Relaxed structures from a DFT study of these cases:
- MoF6 adsorbed on a full inhibitor layer of ethanol (bound by EtOH → C2H5O* + ½ H2; 6.7 per nm²) on bare TiN(100)
- the reaction MoF6 → MoF6* (between the inhibitors) at a full inhibitor layer of ethanol (bound by EtOH → C2H5O* + ½ H2; 6.7 per nm²) on bare TiN(100)
- the reaction [C2H5O]* + MoF6 → F* + [C2H5O]MoF5 at a full inhibitor layer of ethanol (bound by EtOH → C2H5O* + ½ H2; 6.7 per nm²) on bare TiN(100)
- MoF6 adsorbed on a full inhibitor layer of ethanol (bound by EtOH → C2H5O* + ½ H2; 6.7 per nm²), less one molecule per cell, on bare TiN(100)

They can include metastable forms and reference structures, such as a clean host or a free molecule. Learned potentials proposed many of the starting structures, and made any amorphous part.

A slab (C24F6H60MoN80O12Ti80, net moment 0.8 μB), relaxed in r2SCAN+rVV10 with the first 80 atoms held:
263
Lattice="13.3585 0 0 0 13.3585 0 0 0 27.5" pbc="T T F"
N 0 0 6
N 6.679 0 6
Ti 4.676 0.668 6
Ti 11.355 0.668 6
N 2.672 1.336 6
N 9.351 1.336 6
Ti 0.668 2.004 6
Ti 7.347 2.004 6
N 5.343 2.672 6
N 12.023 2.672 6
Ti 3.34 3.34 6
Ti 10.019 3.34 6
N 1.336 4.008 6
N 8.015 4.008 6
Ti 6.011 4.676 6
Ti 12.691 4.676 6
N 4.008 5.343 6
N 10.687 5.343 6
Ti 2.004 6.011 6
Ti 8.683 6.011 6
N 0 6.679 6
N 6.679 6.679 6
Ti 4.676 7.347 6
Ti 11.355 7.347 6
N 2.672 8.015 6
N 9.351 8.015 6
Ti 0.668 8.683 6
Ti 7.347 8.683 6
N 5.343 9.351 6
N 12.023 9.351 6
Ti 3.34 10.019 6
Ti 10.019 10.019 6
N 1.336 10.687 6
N 8.015 10.687 6
Ti 6.011 11.355 6
Ti 12.691 11.355 6
N 4.008 12.023 6
N 10.687 12.023 6
Ti 2.004 12.691 6
Ti 8.683 12.691 6
Ti 0 0 8.112
Ti 6.679 0 8.112
N 4.676 0.668 8.112
N 11.355 0.668 8.112
Ti 2.672 1.336 8.112
Ti 9.351 1.336 8.112
N 0.668 2.004 8.112
N 7.347 2.004 8.112
Ti 5.343 2.672 8.112
Ti 12.023 2.672 8.112
N 3.34 3.34 8.112
N 10.019 3.34 8.112
Ti 1.336 4.008 8.112
Ti 8.015 4.008 8.112
N 6.011 4.676 8.112
N 12.691 4.676 8.112
Ti 4.008 5.343 8.112
Ti 10.687 5.343 8.112
N 2.004 6.011 8.112
N 8.683 6.011 8.112
Ti 0 6.679 8.112
Ti 6.679 6.679 8.112
N 4.676 7.347 8.112
N 11.355 7.347 8.112
Ti 2.672 8.015 8.112
Ti 9.351 8.015 8.112
N 0.668 8.683 8.112
N 7.347 8.683 8.112
Ti 5.343 9.351 8.112
Ti 12.023 9.351 8.112
N 3.34 10.019 8.112
N 10.019 10.019 8.112
Ti 1.336 10.687 8.112
Ti 8.015 10.687 8.112
N 6.011 11.355 8.112
N 12.691 11.355 8.112
Ti 4.008 12.023 8.112
Ti 10.687 12.023 8.112
N 2.004 12.691 8.112
N 8.683 12.691 8.112
Ti 4.671 0.639 10.222
Ti 11.35 0.682 10.218
N 9.348 1.335 10.246
Ti 0.67 2.01 10.22
Ti 7.348 2.005 10.23
N 5.344 2.673 10.248
Ti 3.338 3.333 10.228
Ti 10.022 3.371 10.224
N 1.331 4.02 10.244
Ti 12.651 4.645 10.219
Ti 6.018 4.712 10.226
Ti 2.042 6.034 10.221
Ti 8.671 5.971 10.222
N 0.003 6.669 10.235
Ti 4.666 7.316 10.225
Ti 11.349 7.356 10.222
N 9.347 8.013 10.245
Ti 0.672 8.682 10.214
Ti 7.347 8.682 10.228
N 5.347 9.351 10.246
Ti 3.346 10.008 10.221
Ti 10.026 10.047 10.22
N 1.334 10.699 10.234
Ti 12.652 11.326 10.208
Ti 6.02 11.392 10.223
Ti 2.046 12.719 10.21
Ti 8.673 12.653 10.223
N 0.004 13.349 10.235
N 6.682 0.006 10.261
N 2.675 1.342 10.255
N 12.017 2.667 10.252
N 8.01 4.001 10.261
N 4.01 5.336 10.268
N 10.681 5.35 10.263
N 6.68 6.684 10.26
N 2.675 8.019 10.252
N 12.021 9.345 10.253
N 8.013 10.68 10.261
N 4.013 12.016 10.264
N 10.683 12.03 10.262
Ti -0.001 0.017 12.203
Ti 9.354 1.336 12.218
Ti 5.34 2.67 12.218
Ti 1.328 3.987 12.238
Ti -0.001 6.699 12.201
Ti 9.355 8.02 12.212
Ti 5.343 9.345 12.214
Ti 1.34 10.675 12.202
N 4.673 0.682 12.31
N 11.362 0.678 12.292
N 0.667 1.998 12.292
N 7.347 2.002 12.304
N 3.333 3.327 12.314
N 10.018 3.329 12.314
N 6.014 4.663 12.31
N 12.696 4.68 12.282
N 1.984 6.015 12.32
N 8.675 6.02 12.302
N 4.672 7.362 12.312
N 11.361 7.361 12.307
N 0.671 8.685 12.291
N 7.348 8.681 12.299
N 3.337 10.01 12.304
N 10.028 10.004 12.307
N 6.016 11.34 12.31
N 12.711 11.362 12.303
N 1.989 12.684 12.307
N 8.68 12.7 12.301
Ti 10.707 12.015 12.536
Ti 6.692 0.003 12.591
Ti 2.673 1.336 12.575
Ti 12.02 2.662 12.602
Ti 8.003 3.995 12.614
Ti 3.987 5.349 12.568
Ti 10.69 5.344 12.578
Ti 6.698 6.678 12.589
Ti 2.666 8.03 12.612
Ti 12.036 9.351 12.581
Ti 8.007 10.684 12.585
Ti 3.995 12.022 12.563
O 10.763 5.546 14.349
O 10.696 12.215 14.34
O 6.653 0.109 14.377
O 2.522 1.256 14.375
O 12.121 2.691 14.379
O 8.05 3.875 14.393
O 4.01 5.173 14.363
O 6.658 6.818 14.382
O 2.557 8.011 14.393
O 12.207 9.457 14.368
O 8.09 10.539 14.374
O 3.998 11.863 14.358
H 10.19 0.822 14.633
H 0.448 4.839 14.551
H 1.37 3.29 14.745
H 4.397 3.233 14.886
H 10.899 7.521 14.877
H 0.626 0.797 15.002
H 4.195 9.933 15.001
H 6.202 8.682 15.085
H 0.692 9.909 15.132
H 9.871 9.902 15.146
H 1.835 12.85 15.129
C 0.644 3.979 15.198
C 4.613 4.255 15.249
H 5.698 4.415 15.214
H 4.896 7.476 15.167
H 8.554 8.705 15.161
H 12.832 11.213 15.192
C 10.131 13.206 15.157
C 1.675 0.569 15.268
H 6.192 1.876 15.284
H 8.6 2.144 15.318
C 11.035 6.532 15.329
C 5.972 7.627 15.311
C 8.797 9.77 15.321
C 12.987 10.134 15.326
C 4.497 10.948 15.305
H 5.595 11.005 15.291
H 9.071 12.97 15.31
H 4.949 0.613 15.373
C 6.029 0.799 15.433
H 0.836 7.477 15.37
C 8.671 3.229 15.482
C 12.704 3.27 15.526
H 9.732 3.503 15.478
H 2.176 6.314 15.451
C 1.925 7.377 15.491
H 12.087 6.447 15.622
H 11.991 3.974 15.962
H 1.085 4.373 16.111
H 9.099 6.406 16.22
H 11.928 0.223 16.278
H 12.872 2.482 16.268
C 10.143 6.368 16.533
C 10.881 13.336 16.466
C 1.946 0.968 16.702
H 3.034 4.117 16.732
C 4.082 4.398 16.661
C 6.375 7.307 16.735
C 12.606 9.713 16.73
C 8.43 10.183 16.731
H 2.864 11.194 16.691
C 3.955 11.24 16.688
C 6.587 0.367 16.773
C 8.023 3.593 16.801
C 2.368 7.979 16.804
H 7.638 0.644 16.873
H 1.745 2.024 16.877
H 6.999 3.222 16.859
H 8.007 4.673 16.935
H 6.211 6.251 16.949
H 7.424 7.535 16.914
H 3.45 7.892 16.915
H 12.771 8.646 16.89
H 2.102 9.035 16.862
H 11.553 9.935 16.914
H 7.359 10.065 16.907
H 8.692 11.229 16.901
H 6.507 12.644 16.889
H 2.989 0.771 16.954
H 4.184 5.426 17.012
H 10.332 5.425 17.046
H 4.257 12.23 17.026
H 10.84 12.402 17.031
H 10.453 0.774 17.079
H 10.337 7.172 17.247
H 4.645 3.752 17.339
H 1.317 0.388 17.381
F 13.266 6.002 17.386
H 5.777 7.894 17.436
H 4.327 10.503 17.403
H 8.965 9.57 17.459
H 13.2 10.264 17.464
H 6.034 0.845 17.585
H 8.595 3.16 17.624
H 1.892 7.453 17.631
F 1.009 3.819 18.397
F 11.736 4.059 18.434
Mo 13.165 5.099 19.081
F 1.285 6.089 19.621
F 11.905 6.353 19.617
F 13.104 4.22 20.724

A slab (C24F6H60MoN80O12Ti80, net moment 1.7 μB), relaxed in r2SCAN+rVV10 with the first 80 atoms held:
263
Lattice="13.3585 0 0 0 13.3585 0 0 0 27.5" pbc="T T F"
N 0 0 6
N 6.679 0 6
Ti 4.676 0.668 6
Ti 11.355 0.668 6
N 2.672 1.336 6
N 9.351 1.336 6
Ti 0.668 2.004 6
Ti 7.347 2.004 6
N 5.343 2.672 6
N 12.023 2.672 6
Ti 3.34 3.34 6
Ti 10.019 3.34 6
N 1.336 4.008 6
N 8.015 4.008 6
Ti 6.011 4.676 6
Ti 12.691 4.676 6
N 4.008 5.343 6
N 10.687 5.343 6
Ti 2.004 6.011 6
Ti 8.683 6.011 6
N 0 6.679 6
N 6.679 6.679 6
Ti 4.676 7.347 6
Ti 11.355 7.347 6
N 2.672 8.015 6
N 9.351 8.015 6
Ti 0.668 8.683 6
Ti 7.347 8.683 6
N 5.343 9.351 6
N 12.023 9.351 6
Ti 3.34 10.019 6
Ti 10.019 10.019 6
N 1.336 10.687 6
N 8.015 10.687 6
Ti 6.011 11.355 6
Ti 12.691 11.355 6
N 4.008 12.023 6
N 10.687 12.023 6
Ti 2.004 12.691 6
Ti 8.683 12.691 6
Ti 0 0 8.112
Ti 6.679 0 8.112
N 4.676 0.668 8.112
N 11.355 0.668 8.112
Ti 2.672 1.336 8.112
Ti 9.351 1.336 8.112
N 0.668 2.004 8.112
N 7.347 2.004 8.112
Ti 5.343 2.672 8.112
Ti 12.023 2.672 8.112
N 3.34 3.34 8.112
N 10.019 3.34 8.112
Ti 1.336 4.008 8.112
Ti 8.015 4.008 8.112
N 6.011 4.676 8.112
N 12.691 4.676 8.112
Ti 4.008 5.343 8.112
Ti 10.687 5.343 8.112
N 2.004 6.011 8.112
N 8.683 6.011 8.112
Ti 0 6.679 8.112
Ti 6.679 6.679 8.112
N 4.676 7.347 8.112
N 11.355 7.347 8.112
Ti 2.672 8.015 8.112
Ti 9.351 8.015 8.112
N 0.668 8.683 8.112
N 7.347 8.683 8.112
Ti 5.343 9.351 8.112
Ti 12.023 9.351 8.112
N 3.34 10.019 8.112
N 10.019 10.019 8.112
Ti 1.336 10.687 8.112
Ti 8.015 10.687 8.112
N 6.011 11.355 8.112
N 12.691 11.355 8.112
Ti 4.008 12.023 8.112
Ti 10.687 12.023 8.112
N 2.004 12.691 8.112
N 8.683 12.691 8.112
Ti 4.664 0.635 10.214
Ti 11.374 0.677 10.226
N 9.356 1.334 10.243
Ti 0.673 1.985 10.225
Ti 7.35 2.002 10.222
N 5.347 2.67 10.238
Ti 3.342 3.333 10.217
Ti 10.03 3.366 10.219
N 1.332 4.016 10.241
Ti 12.651 4.645 10.211
Ti 6.018 4.714 10.213
Ti 2.042 6.047 10.215
Ti 8.679 5.972 10.213
N 0.004 6.675 10.241
Ti 4.661 7.32 10.222
Ti 11.352 7.352 10.219
N 9.349 8.014 10.239
Ti 0.667 8.705 10.23
Ti 7.348 8.683 10.219
N 5.337 9.351 10.244
Ti 3.315 10.011 10.231
Ti 10.029 10.051 10.211
Ti 12.678 11.347 10.237
Ti 6.026 11.384 10.219
Ti 2.016 12.704 10.239
Ti 8.669 12.653 10.22
N 6.68 0.005 10.252
N 2.675 1.337 10.252
N 12.026 2.668 10.257
N 8.014 3.999 10.257
N 4.01 5.339 10.263
N 10.684 5.348 10.258
N 6.681 6.686 10.257
N 2.669 8.021 10.257
N 12.02 9.352 10.252
N 1.329 10.699 10.279
N 8.015 10.678 10.254
N 4.005 12.012 10.262
N 10.687 12.032 10.263
N 0.006 13.351 10.269
Ti 9.351 1.348 12.213
Ti 5.352 2.667 12.201
Ti 1.341 3.999 12.204
Ti 13.349 6.695 12.207
Ti 9.35 8.012 12.205
Ti 5.341 9.344 12.209
N 4.683 0.677 12.293
N 11.364 0.695 12.272
N 0.689 2.022 12.314
N 7.347 1.995 12.302
N 3.345 3.346 12.281
N 10.02 3.324 12.298
N 6.02 4.665 12.287
N 12.703 4.687 12.309
N 1.99 6.002 12.326
N 8.68 6.019 12.292
N 11.35 7.339 12.288
N 4.674 7.361 12.302
N 0.654 8.675 12.314
N 7.346 8.685 12.291
N 3.328 9.991 12.299
N 10.017 10.011 12.301
N 6.026 11.331 12.266
N 12.669 11.354 12.299
N 2.017 12.706 12.302
N 8.664 12.701 12.268
Ti 0.013 0.033 12.374
Ti 1.32 10.665 12.382
Ti 6.697 6.683 12.549
Ti 3.997 12.02 12.532
Ti 10.69 12.035 12.538
Ti 2.711 1.353 12.622
Ti 12.031 2.68 12.618
Ti 7.999 4.004 12.556
Ti 4.011 5.336 12.551
Ti 10.689 5.338 12.553
Ti 2.666 8.01 12.636
Ti 11.981 9.357 12.575
Ti 8.012 10.661 12.608
Ti 6.694 13.346 12.564
O 4.134 5.182 14.345
O 4.139 11.746 14.284
O 10.529 12.377 14.295
O 6.642 0.047 14.364
O 2.823 1.523 14.387
O 12.067 2.731 14.39
O 7.983 3.894 14.353
O 10.603 5.451 14.357
O 6.711 6.82 14.351
O 2.599 7.913 14.42
O 11.973 9.172 14.359
O 8.025 10.62 14.375
F 1.183 10.793 14.393
F 0.047 13.346 14.35
H 10.26 1.039 14.462
H 4.324 9.769 14.723
H 8.858 0.008 14.884
H 12.64 7.32 14.865
H 5.784 10.787 14.924
C 9.948 0.099 14.966
H 6.358 8.716 15
H 8.836 6.142 15.111
H 10.174 7.312 15.073
H 0.441 8.659 15.052
C 4.701 10.744 15.082
H 5.956 1.768 15.215
H 8.292 2.057 15.172
H 4.771 3.428 15.159
H 0.765 4.234 15.153
H 5.936 4.762 15.19
C 12.759 8.371 15.204
H 4.881 0.365 15.34
H 2.448 3.276 15.318
C 4.881 4.511 15.328
H 12.657 5.204 15.332
C 9.912 6.261 15.278
H 5.069 7.538 15.315
C 6.157 7.682 15.31
C 5.926 0.682 15.397
C 8.488 3.112 15.399
H 9.576 3.249 15.429
C 2.358 2.202 15.526
H 2.864 6.235 15.512
H 1.225 6.841 15.498
H 1.3 1.957 15.641
C 2.274 7.144 15.562
C 12.359 3.115 15.705
C 13.214 4.365 15.741
H 10.306 10.369 15.788
C 8.182 10.712 15.765
F 2.368 12.707 15.758
Mo 0.623 12.093 15.906
H 9.32 8.912 15.954
F 12.282 11.334 15.952
H 8.245 11.769 16.03
H 12.846 2.272 16.209
H 11.416 3.299 16.232
C 9.402 9.963 16.233
H 7.276 10.315 16.242
C 10.375 0.209 16.416
H 11.444 0.382 16.502
C 4.37 10.874 16.556
C 7.853 3.475 16.728
C 4.422 4.859 16.733
C 10.272 5.914 16.711
C 6.745 7.449 16.688
H 7.797 7.727 16.718
C 12.403 8.467 16.674
C 6.516 0.373 16.758
H 7.553 0.702 16.832
C 3.088 1.882 16.817
H 4.136 2.174 16.772
H 6.813 3.154 16.764
H 0.155 4.594 16.768
C 2.526 7.9 16.845
H 11.343 8.298 16.84
H 3.327 10.656 16.761
H 9.852 1.046 16.887
H 3.38 4.585 16.897
H 7.888 4.552 16.887
H 10.022 4.878 16.931
H 4.526 5.926 16.924
H 11.331 6.06 16.905
H 3.582 8.159 16.941
H 1.943 8.818 16.903
H 4.576 11.882 16.911
H 6.657 6.402 16.977
H 6.484 12.662 16.958
H 10.136 12.656 16.964
F 0.222 0.096 17.14
H 3.018 0.827 17.062
H 12.674 9.437 17.079
H 4.992 10.175 17.124
H 12.961 7.702 17.221
H 9.483 10.022 17.322
F 1.152 10.875 17.287
H 9.712 6.548 17.402
H 6.213 8.051 17.429
H 5.941 0.876 17.538
H 8.385 2.988 17.549
H 5.028 4.325 17.467
H 2.616 2.451 17.622
H 2.258 7.266 17.695

A slab (C24F6H60MoN80O12Ti80), relaxed in r2SCAN+rVV10 with the first 80 atoms held:
263
Lattice="13.3585 0 0 0 13.3585 0 0 0 27.5" pbc="T T F"
N 0 0 6
N 6.679 0 6
Ti 4.676 0.668 6
Ti 11.355 0.668 6
N 2.672 1.336 6
N 9.351 1.336 6
Ti 0.668 2.004 6
Ti 7.347 2.004 6
N 5.343 2.672 6
N 12.023 2.672 6
Ti 3.34 3.34 6
Ti 10.019 3.34 6
N 1.336 4.008 6
N 8.015 4.008 6
Ti 6.011 4.676 6
Ti 12.691 4.676 6
N 4.008 5.343 6
N 10.687 5.343 6
Ti 2.004 6.011 6
Ti 8.683 6.011 6
N 0 6.679 6
N 6.679 6.679 6
Ti 4.676 7.347 6
Ti 11.355 7.347 6
N 2.672 8.015 6
N 9.351 8.015 6
Ti 0.668 8.683 6
Ti 7.347 8.683 6
N 5.343 9.351 6
N 12.023 9.351 6
Ti 3.34 10.019 6
Ti 10.019 10.019 6
N 1.336 10.687 6
N 8.015 10.687 6
Ti 6.011 11.355 6
Ti 12.691 11.355 6
N 4.008 12.023 6
N 10.687 12.023 6
Ti 2.004 12.691 6
Ti 8.683 12.691 6
Ti 0 0 8.112
Ti 6.679 0 8.112
N 4.676 0.668 8.112
N 11.355 0.668 8.112
Ti 2.672 1.336 8.112
Ti 9.351 1.336 8.112
N 0.668 2.004 8.112
N 7.347 2.004 8.112
Ti 5.343 2.672 8.112
Ti 12.023 2.672 8.112
N 3.34 3.34 8.112
N 10.019 3.34 8.112
Ti 1.336 4.008 8.112
Ti 8.015 4.008 8.112
N 6.011 4.676 8.112
N 12.691 4.676 8.112
Ti 4.008 5.343 8.112
Ti 10.687 5.343 8.112
N 2.004 6.011 8.112
N 8.683 6.011 8.112
Ti 0 6.679 8.112
Ti 6.679 6.679 8.112
N 4.676 7.347 8.112
N 11.355 7.347 8.112
Ti 2.672 8.015 8.112
Ti 9.351 8.015 8.112
N 0.668 8.683 8.112
N 7.347 8.683 8.112
Ti 5.343 9.351 8.112
Ti 12.023 9.351 8.112
N 3.34 10.019 8.112
N 10.019 10.019 8.112
Ti 1.336 10.687 8.112
Ti 8.015 10.687 8.112
N 6.011 11.355 8.112
N 12.691 11.355 8.112
Ti 4.008 12.023 8.112
Ti 10.687 12.023 8.112
N 2.004 12.691 8.112
N 8.683 12.691 8.112
Ti 4.664 0.635 10.213
Ti 11.372 0.678 10.227
N 9.355 1.334 10.242
Ti 0.673 1.986 10.227
Ti 7.351 2.002 10.222
N 5.347 2.67 10.237
Ti 3.342 3.334 10.217
Ti 10.031 3.366 10.219
N 1.332 4.016 10.24
Ti 12.651 4.644 10.212
Ti 6.018 4.713 10.213
Ti 2.041 6.047 10.216
Ti 8.678 5.972 10.213
N 0.004 6.674 10.241
Ti 4.661 7.32 10.222
Ti 11.352 7.351 10.219
N 9.35 8.014 10.239
Ti 0.667 8.704 10.232
Ti 7.348 8.683 10.218
N 5.337 9.351 10.244
Ti 3.316 10.01 10.232
Ti 10.028 10.051 10.21
Ti 12.677 11.346 10.24
Ti 6.026 11.384 10.218
Ti 2.017 12.704 10.24
Ti 8.669 12.653 10.22
N 6.68 0.004 10.253
N 2.675 1.337 10.253
N 12.026 2.667 10.258
N 8.014 3.999 10.258
N 4.01 5.339 10.263
N 10.684 5.348 10.259
N 6.681 6.686 10.257
N 2.669 8.021 10.258
N 12.019 9.351 10.253
N 1.329 10.699 10.276
N 8.015 10.678 10.255
N 4.006 12.012 10.262
N 10.687 12.033 10.263
N 0.006 13.35 10.266
Ti 9.352 1.348 12.213
Ti 5.351 2.667 12.201
Ti 1.342 3.999 12.204
Ti 13.348 6.695 12.207
Ti 9.35 8.012 12.205
Ti 5.342 9.344 12.207
N 4.683 0.677 12.293
N 11.363 0.694 12.275
N 0.689 2.021 12.317
N 7.347 1.995 12.303
N 3.345 3.345 12.283
N 10.02 3.324 12.299
N 6.02 4.665 12.287
N 12.702 4.686 12.311
N 1.99 6.003 12.327
N 8.68 6.019 12.292
N 11.35 7.339 12.29
N 4.674 7.361 12.302
N 0.653 8.674 12.315
N 7.346 8.685 12.291
N 3.331 9.991 12.301
N 10.017 10.012 12.302
N 6.025 11.332 12.269
N 12.665 11.353 12.298
N 2.02 12.707 12.302
N 8.664 12.7 12.27
Ti 0.01 0.034 12.352
Ti 1.322 10.663 12.372
Ti 4.011 5.337 12.55
Ti 6.697 6.683 12.545
Ti 3.996 12.021 12.528
Ti 10.689 12.035 12.534
Ti 2.71 1.351 12.612
Ti 12.031 2.68 12.62
Ti 7.999 4.004 12.555
Ti 10.689 5.338 12.551
Ti 2.667 8.01 12.634
Ti 11.982 9.359 12.569
Ti 8.011 10.661 12.606
Ti 6.693 13.346 12.561
O 4.133 5.186 14.347
O 4.123 11.763 14.291
O 10.535 12.373 14.301
O 6.645 0.047 14.365
O 2.823 1.512 14.386
O 12.07 2.728 14.395
O 7.981 3.896 14.353
O 10.602 5.453 14.358
O 6.711 6.823 14.35
O 2.599 7.923 14.421
O 11.972 9.187 14.362
O 8.021 10.617 14.376
F 1.179 10.805 14.39
F 0.057 13.308 14.367
H 10.26 1.036 14.46
H 4.334 9.789 14.735
H 8.859 0.004 14.883
H 12.625 7.327 14.868
H 5.779 10.825 14.941
C 9.949 0.096 14.965
H 0.439 8.654 15.044
H 6.351 8.723 14.983
H 8.832 6.142 15.106
H 10.166 7.318 15.063
C 4.696 10.77 15.091
H 5.977 1.781 15.204
H 8.3 2.062 15.177
H 4.776 3.434 15.162
H 0.762 4.244 15.163
H 5.937 4.77 15.189
C 12.755 8.378 15.201
H 4.883 0.394 15.327
H 2.461 3.288 15.283
C 4.883 4.517 15.327
H 12.649 5.207 15.332
C 9.908 6.266 15.273
H 5.063 7.544 15.302
C 6.151 7.69 15.299
C 5.933 0.696 15.389
C 8.492 3.119 15.399
H 9.579 3.26 15.427
C 2.353 2.218 15.504
H 2.865 6.243 15.512
H 1.225 6.845 15.496
H 1.29 1.994 15.612
C 2.273 7.151 15.56
C 12.356 3.118 15.709
C 13.207 4.372 15.746
F 2.321 12.723 15.741
H 10.297 10.372 15.775
C 8.175 10.713 15.765
F 12.302 11.371 15.92
Mo 0.621 12.091 15.893
H 9.319 8.917 15.965
H 8.234 11.771 16.029
H 12.843 2.28 16.22
H 11.41 3.302 16.232
C 9.399 9.97 16.235
H 7.272 10.312 16.244
C 10.372 0.214 16.417
H 11.441 0.393 16.507
C 4.354 10.903 16.563
C 7.857 3.484 16.728
C 4.425 4.867 16.733
C 10.268 5.928 16.708
C 6.736 7.468 16.681
H 7.789 7.746 16.709
C 12.403 8.481 16.673
C 6.511 0.384 16.755
H 7.55 0.705 16.834
C 3.064 1.907 16.809
H 4.118 2.179 16.769
H 6.818 3.161 16.766
H 0.141 4.604 16.775
C 2.523 7.906 16.844
H 11.343 8.313 16.842
H 3.315 10.658 16.763
H 9.846 1.05 16.883
H 3.381 4.595 16.896
H 7.889 4.562 16.884
H 10.025 4.891 16.933
H 4.53 5.934 16.924
H 11.327 6.08 16.902
H 3.578 8.172 16.939
H 1.934 8.821 16.902
H 4.535 11.918 16.912
H 6.648 6.423 16.977
H 6.469 12.674 16.955
H 10.132 12.662 16.968
H 2.978 0.859 17.077
H 12.674 9.451 17.078
H 4.985 10.222 17.142
F 0.238 0.089 17.16
H 12.963 7.72 17.223
H 9.487 10.041 17.323
F 1.124 10.917 17.297
H 9.705 6.562 17.396
H 6.205 8.077 17.417
H 5.936 0.894 17.531
H 5.029 4.332 17.468
H 2.596 2.496 17.601
H 8.39 3.001 17.551
H 2.258 7.272 17.695
